Relaxed point defects in Th3Ca3F16 (P321)

Each is one defect in a periodic cell, named by the atoms that it adds and removes. Nearby atoms may have rearranged, and its site needn't be the most stable one. Unless it was free, the lattice is the bulk crystal's, which may come from another functional.

One Th vacancy (Ca18F96Th17), relaxed in r2SCAN+rVV10:
131
Lattice="-10.4111 -6.0109 0 20.8223 0 0 10.4111 6.0109 14.0979" pbc="T T T"
Th 8.286 -5.918 0.02
Th 11.695 -4.199 0.094
Th 7.977 -1.994 0.143
Th 1.181 -1.873 0.117
F 13.976 -3.854 0.369
F -0.033 -4.123 0.496
F 6.928 -4.076 0.672
F 9.4 -3.752 1.049
F 2.409 -0.099 1.016
F -1.452 -2.067 1.065
F 5.64 -2.095 1.107
F 2.604 -3.404 1.228
F -4.269 -3.308 1.16
F 11.884 -2.105 1.244
F 16.7 -0.619 1.192
F 9.53 -0.446 1.152
F 4.62 -4.64 2.01
F 14.454 -1.581 1.962
F 12.095 0.272 2.017
F -2.396 -4.585 2.113
F 19.088 0.121 2.321
F 11.469 -4.468 2.393
F 7.871 -1.831 2.368
F 0.875 -1.682 2.372
F 5.054 0.088 2.667
Ca -4.663 -3.945 3.4
Ca 12.658 -1.999 3.44
Ca 2.708 0.017 3.409
Ca 16.22 0.002 3.442
F 6.916 -4.051 3.5
F -0.035 -3.975 3.47
Ca 2.224 -3.973 3.478
Ca 9.212 -3.936 3.512
F 13.888 -3.86 3.495
F 3.508 -2.104 3.478
F -3.447 -1.994 3.505
Ca -1.165 -1.962 3.503
Ca 5.769 -1.966 3.481
F 10.363 -1.952 3.514
Ca 9.276 0.038 3.494
F 14.835 -1.468 4.646
F 12.037 -0.083 4.633
F 14.56 1.518 4.649
F 7.598 1.567 4.728
F 7.88 -1.298 4.851
F 19.011 -0.25 4.905
F 21.39 1.784 4.929
F 1.185 -1.328 4.97
F 5.168 -0.375 5.077
F 5.943 -2.751 5.718
F -0.874 -2.653 5.729
F 9.653 0.514 5.725
F 2.745 0.746 5.757
F 5.2 2.147 5.764
F 18.864 2.096 5.78
F 12.776 -2.179 6.023
F 16.288 0.242 5.973
F 12.401 2.049 6.008
F -3.394 -2.045 6.435
F 10.184 -2.039 6.394
F 3.401 -1.819 6.475
Th 15.032 -1.81 6.946
Th 11.603 -0.119 6.937
Th 8.09 1.868 6.949
Th 14.779 1.999 6.904
Th 7.832 -1.971 7.039
Th 0.97 -1.901 7.143
Th 18.544 0.1 7.105
Th 4.65 0.216 7.121
Th 21.895 1.921 7.088
F 10.445 1.948 7.697
F 17.141 1.953 7.745
F 24.206 2.217 7.774
F -1.38 -1.972 8.058
F 5.451 -1.89 8.063
F 9.247 -0.244 8.06
F 2.32 -0.119 8.075
F 5.885 2.236 8.132
F 19.718 2.189 8.101
F 11.761 -2.059 8.349
F 16.515 -0.557 8.303
F 12.934 2.789 8.354
F 14.327 -1.614 9.119
F 12.062 0.322 9.1
F 14.91 1.504 9.168
F 7.796 -1.965 9.329
F 8.089 1.823 9.251
F 18.89 0.105 9.379
F 4.664 0.161 9.483
F 21.859 1.638 9.462
F 0.749 -1.489 9.594
Ca 16.143 3.918 10.438
Ca 16.153 0.045 10.529
Ca 2.427 0.056 10.464
Ca 9.14 0.134 10.452
Ca 12.709 1.988 10.535
Ca 9.065 3.901 10.515
F 27.615 4.03 10.457
Ca 5.898 1.919 10.556
F 10.46 2.027 10.606
F 17.306 1.962 10.624
Ca 19.615 2.005 10.559
Ca 22.923 3.81 10.599
F 13.848 4.048 10.624
F 20.558 4.115 10.612
F 3.511 2.016 10.943
F 6.884 -0.184 11.024
F 11.988 -0.145 11.685
F 14.676 1.717 11.75
F 8.043 2.076 11.728
F 25.245 4.608 11.732
F 19.216 -0.114 11.872
F 21.627 2.018 11.952
F 1.726 -0.236 12.609
F 16.606 3.579 12.726
F 9.323 0.181 12.837
F 5.73 2.196 12.822
F 18.917 2.218 12.799
F 9.803 3.684 12.79
F 16.384 0.346 13.003
F 12.316 2.042 12.957
F 23.234 3.906 13.073
F 7.198 4.134 13.279
F 20.656 3.937 13.436
F 13.879 4.07 13.427
Th 25.596 4.046 13.92
Th 21.929 5.872 13.945
F 6.953 0.024 14.033
F 13.883 0.094 13.991
Th 8.05 2.026 13.99
Th 15.007 2.22 13.999
